Relaxed structures from a DFT study of these cases:
- Os (P63/mmc)
- pseudomorphic Os on Au(110)

They can include metastable forms and reference structures, such as a clean host or a free molecule. Learned potentials proposed many of the starting structures, and made any amorphous part.

Whole layers (Au11Os, net moment 2 μB), relaxed in r2SCAN+rVV10 with the first 3 atoms held:
12
Lattice="2.8996 0 0 0 4.1007 0 0 0 36.5" pbc="T T F"
Au 0 0 2
Au 1.45 2.05 3.45
Au 0 0 4.9
Au 1.451 2.05 6.353
Au 0.002 0 7.801
Au 1.453 2.05 9.257
Au 0.005 0 10.698
Au 1.456 2.05 12.16
Au 0.006 0 13.614
Au 1.457 2.05 15.026
Au 1.459 0.001 16.931
Os 0.008 2.051 17.597

Whole layers (Au11Os), relaxed in PBEsol with the first 3 atoms held:
12
Lattice="2.8872 0 0 0 4.0832 0 0 0 36.3441" pbc="T T F"
Au 0 0 1.992
Au 1.444 2.042 3.435
Au 0 0 4.879
Au 1.444 2.042 6.322
Au 0 0 7.765
Au 1.444 2.042 9.21
Au 0 0 10.652
Au 1.444 2.042 12.094
Au 0 0 13.552
Au 1.444 2.042 14.92
Au 0 0 16.823
Os 1.444 2.042 17.579

Whole layers (Au11Os, net moment 0.4 μB), relaxed in rev-vdW-DF2 with the first 3 atoms held:
12
Lattice="2.9225 0 0 0 4.133 0 0 0 36.7876" pbc="T T F"
Au 0 0 2.016
Au 1.461 2.067 3.477
Au 0 0 4.938
Au 1.461 2.067 6.402
Au 0 0 7.861
Au 1.461 2.066 9.326
Au 0 0 10.784
Au 1.461 2.066 12.247
Au 0 0 13.72
Au 1.461 2.066 15.107
Au 0 4.132 17.052
Os 1.461 2.066 17.788

Whole layers (Au11Os, net moment 1.3 μB), relaxed in RPBE with the first 3 atoms held:
12
Lattice="2.9686 0 0 0 4.1982 0 0 0 37.368" pbc="T T F"
Au 0 0 2.048
Au 1.484 2.099 3.532
Au 0 0 5.016
Au 1.484 2.099 6.505
Au 0 0 7.984
Au 1.484 2.099 9.477
Au 0 0 10.952
Au 1.484 2.099 12.449
Au 0 0 13.932
Au 1.484 2.099 15.361
Au 0 4.197 17.363
Os 1.484 2.098 18.064

Whole layers (Au11Os, net moment 1.6 μB), relaxed in RPBE with the first 3 atoms held:
12
Lattice="2.9686 0 0 0 4.1982 0 0 0 37.368" pbc="T T F"
Au 0 0 2.048
Au 1.484 2.099 3.532
Au 0 0 5.016
Au 1.481 2.099 6.506
Au 2.962 0.001 7.983
Au 1.475 2.1 9.479
Au 2.957 0.001 10.947
Au 1.47 2.1 12.454
Au 2.952 0.001 13.922
Au 1.467 2.101 15.397
Au 1.465 0.002 17.371
Os 2.95 2.101 17.938

Whole layers (Au11Os, net moment 2.2 μB), relaxed in r2SCAN+rVV10 with the first 3 atoms held:
12
Lattice="2.8996 0 0 0 4.1007 0 0 0 36.5" pbc="T T F"
Au 0 0 2
Au 1.45 2.05 3.45
Au 0 0 4.9
Au 1.45 2.05 6.352
Au 0 0 7.803
Au 1.45 2.051 9.253
Au 0 0 10.705
Au 1.45 2.051 12.153
Au 0 0 13.625
Au 1.45 2.051 15.011
Au 0 0.001 16.805
Os 1.45 2.051 17.705

Whole layers (Au11Os2), relaxed in PBEsol with the first 3 atoms held:
13
Lattice="2.8872 0 0 0 4.0832 0 0 0 36.3441" pbc="T T F"
Au 0 0 1.992
Au 1.444 2.042 3.435
Au 0 0 4.879
Au 1.444 2.042 6.319
Au 0 0 7.766
Au 1.444 2.042 9.204
Au 0 0 10.652
Au 1.444 2.042 12.093
Au 0 0 13.54
Au 1.444 2.042 14.979
Au 0 0 16.43
Os 1.444 2.042 17.837
Os 1.444 0 19.025

Whole layers (Au11Os2), relaxed in rev-vdW-DF2 with the first 3 atoms held:
13
Lattice="2.9225 0 0 0 4.133 0 0 0 36.7876" pbc="T T F"
Au 0 0 2.016
Au 1.461 2.067 3.477
Au 0 0 4.938
Au 1.461 2.067 6.399
Au 0 0 7.862
Au 1.461 2.067 9.319
Au 0 0 10.786
Au 1.461 2.067 12.243
Au 0 0 13.709
Au 1.461 2.067 15.164
Au 0 0 16.628
Os 1.461 2.067 18.055
Os 1.461 0 19.238

Whole layers (Au11Os2), relaxed in RPBE with the first 3 atoms held:
13
Lattice="2.9686 0 0 0 4.1982 0 0 0 37.368" pbc="T T F"
Au 0 0 2.048
Au 1.484 2.099 3.532
Au 0 0 5.016
Au 1.484 2.099 6.501
Au 0 0 7.986
Au 1.484 2.099 9.467
Au 0 0 10.957
Au 1.484 2.099 12.438
Au 0 0 13.928
Au 1.484 2.099 15.404
Au 0 0 16.89
Os 1.484 2.099 18.325
Os 1.484 0 19.489

Whole layers (Au11Os2, net moment 0.5 μB), relaxed in r2SCAN+rVV10 with the first 3 atoms held:
13
Lattice="2.8996 0 0 0 4.1007 0 0 0 36.5" pbc="T T F"
Au 0 0 2
Au 1.45 2.05 3.45
Au 0 0 4.9
Au 1.45 2.05 6.349
Au 0 0 7.807
Au 1.45 2.05 9.253
Au 0 0 10.707
Au 1.45 2.05 12.165
Au 0 0 13.59
Au 1.45 2.05 15.095
Au 0 0 16.417
Os 1.45 2.05 18.136
Os 0 0 19.023

Whole layers (Au11Os2), relaxed in r2SCAN+rVV10 with the first 3 atoms held:
13
Lattice="2.8996 0 0 0 4.1007 0 0 0 36.5" pbc="T T F"
Au 0 0 2
Au 1.45 2.05 3.45
Au 0 0 4.9
Au 1.45 2.05 6.349
Au 0 0 7.802
Au 1.45 2.05 9.248
Au 0 0 10.702
Au 1.45 2.05 12.15
Au 0 0 13.602
Au 1.45 2.05 15.047
Au 0 0 16.496
Os 1.45 2.05 17.926
Os 1.45 0 19.099

Whole layers (Au11Os2, net moment 0.9 μB), relaxed in r2SCAN+rVV10 with the first 3 atoms held:
13
Lattice="2.8996 0 0 0 4.1007 0 0 0 36.5" pbc="T T F"
Au 0 0 2
Au 1.45 2.05 3.45
Au 0 0 4.9
Au 1.45 2.05 6.349
Au 0 0 7.805
Au 1.45 2.05 9.249
Au 0 0 10.707
Au 1.45 2.05 12.156
Au 0 0 13.595
Au 1.45 2.05 15.093
Au 0 0 16.441
Os 0 2.05 18.262
Os 1.45 0 18.993

Whole layers (Au11Os2), relaxed in r2SCAN+rVV10 with the first 3 atoms held:
13
Lattice="2.8996 0 0 0 4.1007 0 0 0 36.5" pbc="T T F"
Au 0 0 2
Au 1.45 2.05 3.45
Au 0 0 4.9
Au 1.45 2.05 6.347
Au 0 0 7.8
Au 1.45 2.05 9.243
Au 0 0 10.697
Au 1.45 2.05 12.146
Au 0 0 13.574
Au 1.45 2.05 15.087
Au 0 0 16.398
Os 0 2.05 18.264
Os 0 0 19.404

Whole layers (Au11Os2, net moment 0.6 μB), relaxed in r2SCAN+rVV10 with the first 3 atoms held:
13
Lattice="2.8996 0 0 0 4.1007 0 0 0 36.5" pbc="T T F"
Au 0 0 2
Au 1.45 2.05 3.45
Au 0 0 4.9
Au 1.45 2.05 6.349
Au 0 0 7.807
Au 1.45 2.05 9.252
Au 0.001 0 10.707
Au 1.45 2.05 12.164
Au 2.899 0 13.59
Au 1.458 2.05 15.095
Au 0.009 0 16.417
Os 1.477 2.051 18.145
Os 0.181 0 19.021

Whole layers (Au11Os2), relaxed in PBEsol with the first 3 atoms held:
13
Lattice="2.8872 0 0 0 4.0832 0 0 0 36.3441" pbc="T T F"
Au 0 0 1.992
Au 1.444 2.042 3.435
Au 0 0 4.879
Au 1.443 2.042 6.319
Au 2.885 0 7.772
Au 1.44 2.042 9.208
Au 2.883 0 10.66
Au 1.438 2.042 12.105
Au 2.881 0 13.532
Au 1.437 2.042 15.02
Au 2.881 0 16.347
Os 1.438 2.042 18.038
Os 2.881 0 18.935

Whole layers (Au11Os2), relaxed in rev-vdW-DF2 with the first 3 atoms held:
13
Lattice="2.9225 0 0 0 4.133 0 0 0 36.7876" pbc="T T F"
Au 0 0 2.016
Au 1.461 2.067 3.477
Au 0 0 4.938
Au 1.46 2.067 6.398
Au 2.92 0 7.868
Au 1.458 2.067 9.323
Au 2.918 0 10.792
Au 1.455 2.067 12.257
Au 2.913 0 13.699
Au 1.46 2.066 15.211
Au 2.921 0 16.544
Os 1.481 2.067 18.275
Os 0.181 0 19.152

Whole layers (Au11Os2), relaxed in RPBE with the first 3 atoms held:
13
Lattice="2.9686 0 0 0 4.1982 0 0 0 37.368" pbc="T T F"
Au 0 0 2.048
Au 1.484 2.099 3.532
Au 0 0 5.016
Au 1.484 2.1 6.5
Au 2.968 0.002 7.994
Au 1.483 2.102 9.472
Au 2.967 0.004 10.966
Au 1.48 2.104 12.454
Au 2.959 0.006 13.92
Au 1.491 2.106 15.461
Au 0.005 0.007 16.805
Os 1.545 2.106 18.588
Os 0.342 0.007 19.422

Whole layers (Au11Os3), relaxed in PBEsol with the first 3 atoms held:
14
Lattice="2.8872 0 0 0 4.0832 0 0 0 36.3441" pbc="T T F"
Au 0 0 1.992
Au 1.444 2.042 3.435
Au 0 0 4.879
Au 1.444 2.042 6.319
Au 0 0.002 7.77
Au 1.444 2.044 9.208
Au 0 0.004 10.658
Au 1.444 2.046 12.102
Au 0 0.005 13.544
Au 1.444 2.048 14.988
Au 0 0.007 16.463
Os 1.444 2.049 17.75
Os 1.444 0.008 19.241
Os 0 2.049 19.914

Whole layers (Au11Os3), relaxed in rev-vdW-DF2 with the first 3 atoms held:
14
Lattice="2.9225 0 0 0 4.133 0 0 0 36.7876" pbc="T T F"
Au 0 0 2.016
Au 1.461 2.067 3.477
Au 0 0 4.938
Au 1.461 2.067 6.399
Au 0 0.001 7.866
Au 1.461 2.068 9.322
Au 0 0.003 10.789
Au 1.461 2.07 12.253
Au 0 0.004 13.71
Au 1.461 2.071 15.173
Au 0 0.005 16.662
Os 1.461 2.072 17.957
Os 1.461 0.006 19.452
Os 0 2.072 20.122

Whole layers (Au11Os3), relaxed in RPBE with the first 3 atoms held:
14
Lattice="2.9686 0 0 0 4.1982 0 0 0 37.368" pbc="T T F"
Au 0 0 2.048
Au 1.484 2.099 3.532
Au 0 0 5.016
Au 1.484 2.099 6.502
Au 0 0 7.991
Au 1.484 2.099 9.472
Au 0 4.198 10.961
Au 1.484 2.098 12.452
Au 0 4.197 13.929
Au 1.484 2.098 15.418
Au 0 4.197 16.938
Os 1.484 2.098 18.223
Os 1.484 4.197 19.717
Os 0 2.097 20.369

Whole layers (Au11Os3), relaxed in r2SCAN+rVV10 with the first 3 atoms held:
14
Lattice="2.8996 0 0 0 4.1007 0 0 0 36.5" pbc="T T F"
Au 0 0 2
Au 1.45 2.05 3.45
Au 0 0 4.9
Au 1.449 2.05 6.351
Au 2.897 0 7.807
Au 1.446 2.05 9.251
Au 2.894 0 10.711
Au 1.443 2.05 12.157
Au 2.892 0 13.611
Au 1.443 2.05 15.062
Au 2.894 0 16.523
Os 1.445 2.051 17.911
Os 2.894 0 19.325
Os 1.444 2.05 20.279

Whole layers (Au11Os3), relaxed in r2SCAN+rVV10 with the first 3 atoms held:
14
Lattice="2.8996 0 0 0 4.1007 0 0 0 36.5" pbc="T T F"
Au 0 0 2
Au 1.45 2.05 3.45
Au 0 0 4.9
Au 1.45 2.051 6.342
Au 0 0.001 7.794
Au 1.45 2.051 9.237
Au 0 0.001 10.682
Au 1.45 2.052 12.141
Au 0 0.002 13.556
Au 1.45 2.052 15.066
Au 0 0.002 16.395
Os 1.45 2.053 18.021
Os 0 0.002 19.043
Os 0 2.053 20.252

Whole layers (Au11Os3), relaxed in r2SCAN+rVV10 with the first 3 atoms held:
14
Lattice="2.8996 0 0 0 4.1007 0 0 0 36.5" pbc="T T F"
Au 0 0 2
Au 1.45 2.05 3.45
Au 0 0 4.9
Au 1.45 2.05 6.35
Au 0 4.1 7.807
Au 1.45 2.049 9.253
Au 0 4.099 10.707
Au 1.45 2.049 12.162
Au 0 4.099 13.604
Au 1.45 2.048 15.059
Au 0 4.098 16.529
Os 1.45 2.048 17.83
Os 1.45 4.098 19.318
Os 0 2.048 19.988

Whole layers (Au11Os3), relaxed in r2SCAN+rVV10 with the first 3 atoms held:
14
Lattice="2.8996 0 0 0 4.1007 0 0 0 36.5" pbc="T T F"
Au 0 0 2
Au 1.45 2.05 3.45
Au 0 0 4.9
Au 1.45 2.05 6.35
Au 0 0 7.804
Au 1.45 2.051 9.252
Au 0 0 10.703
Au 1.45 2.051 12.159
Au 0 0 13.604
Au 1.45 2.051 15.059
Au 0 0 16.532
Os 1.45 2.051 17.862
Os 1.45 0 19.338
Os 1.45 2.051 20.443

Whole layers (Au11Os3), relaxed in r2SCAN+rVV10 with the first 3 atoms held:
14
Lattice="2.8996 0 0 0 4.1007 0 0 0 36.5" pbc="T T F"
Au 0 0 2
Au 1.45 2.05 3.45
Au 0 0 4.9
Au 1.45 2.05 6.346
Au 0 0 7.807
Au 1.45 2.051 9.248
Au 0 0 10.706
Au 1.45 2.051 12.159
Au 0 0 13.585
Au 1.45 2.05 15.111
Au 0 0 16.432
Os 0 2.05 18.196
Os 1.45 0 19.057
Os 1.45 2.051 20.331

Whole layers (Au11Os3), relaxed in r2SCAN+rVV10 with the first 3 atoms held:
14
Lattice="2.8996 0 0 0 4.1007 0 0 0 36.5" pbc="T T F"
Au 0 0 2
Au 1.45 2.05 3.45
Au 0 0 4.9
Au 1.45 2.05 6.35
Au 0 0 7.807
Au 1.45 2.05 9.252
Au 0 0 10.708
Au 1.45 2.05 12.164
Au 0 0 13.586
Au 1.45 2.05 15.115
Au 0 0 16.434
Os 0 2.05 18.074
Os 1.45 4.097 19.446
Os 0 2.048 20.415

Whole layers (Au11Os3), relaxed in r2SCAN+rVV10 with the first 3 atoms held:
14
Lattice="2.8996 0 0 0 4.1007 0 0 0 36.5" pbc="T T F"
Au 0 0 2
Au 1.45 2.05 3.45
Au 0 0 4.9
Au 1.45 2.05 6.347
Au 0 0 7.805
Au 1.45 2.05 9.249
Au 0 0 10.7
Au 1.45 2.05 12.166
Au 0 0 13.568
Au 1.45 2.05 15.14
Au 0 0 16.381
Os 0 2.05 18.071
Os 0 0 19.513
Os 1.45 2.05 20.215

Whole layers (Au11Os3), relaxed in r2SCAN+rVV10 with the first 3 atoms held:
14
Lattice="2.8996 0 0 0 4.1007 0 0 0 36.5" pbc="T T F"
Au 0 0 2
Au 1.45 2.05 3.45
Au 0 0 4.9
Au 1.45 2.052 6.346
Au 0 0.003 7.803
Au 1.45 2.055 9.246
Au 0 0.006 10.697
Au 1.45 2.057 12.156
Au 0 0.008 13.569
Au 1.45 2.059 15.103
Au 0 0.009 16.396
Os 0 2.059 18.11
Os 0 0.009 19.525
Os 0 2.059 20.631

Whole layers (Au11Os, net moment 1.8 μB), relaxed in r2SCAN+rVV10 with the first 3 atoms held:
12
Lattice="2.8996 0 0 0 4.1007 0 0 0 36.5" pbc="T T F"
Au 0 0 2
Au 1.45 2.05 3.45
Au 0 0 4.9
Au 1.45 2.05 6.344
Au 0 0 7.804
Au 1.45 2.05 9.24
Au 0 0 10.71
Au 1.45 2.05 12.13
Au 0 0 13.626
Au 1.45 2.05 15.012
Os 0 0 16.513
Au 1.45 2.05 17.74

Whole layers (Au11Os), relaxed in PBEsol with the first 3 atoms held:
12
Lattice="2.8872 0 0 0 4.0832 0 0 0 36.3441" pbc="T T F"
Au 0 0 1.992
Au 1.444 2.042 3.435
Au 0 0 4.879
Au 1.444 2.042 6.315
Au 0 0 7.771
Au 1.444 2.042 9.199
Au 0 0 10.664
Au 1.444 2.042 12.078
Au 0 0 13.563
Au 1.444 2.042 14.927
Os 0 0 16.435
Au 1.444 2.042 17.623

Whole layers (Au11Os, net moment 0.2 μB), relaxed in rev-vdW-DF2 with the first 3 atoms held:
12
Lattice="2.9225 0 0 0 4.133 0 0 0 36.7876" pbc="T T F"
Au 0 0 2.016
Au 1.461 2.067 3.477
Au 0 0 4.938
Au 1.461 2.067 6.393
Au 0 0 7.868
Au 1.461 2.067 9.314
Au 0 0 10.799
Au 1.461 2.067 12.23
Au 0 0 13.732
Au 1.461 2.067 15.116
Os 0 0 16.628
Au 1.461 2.067 17.841

Whole layers (Au11Os, net moment 1.4 μB), relaxed in RPBE with the first 3 atoms held:
12
Lattice="2.9686 0 0 0 4.1982 0 0 0 37.368" pbc="T T F"
Au 0 0 2.048
Au 1.484 2.099 3.532
Au 0 0 5.016
Au 1.484 2.099 6.497
Au 0 0 7.995
Au 1.484 2.099 9.465
Au 0 0 10.976
Au 1.484 2.099 12.427
Au 0 0 13.965
Au 1.484 2.099 15.365
Os 0 0 16.889
Au 1.484 2.099 18.12
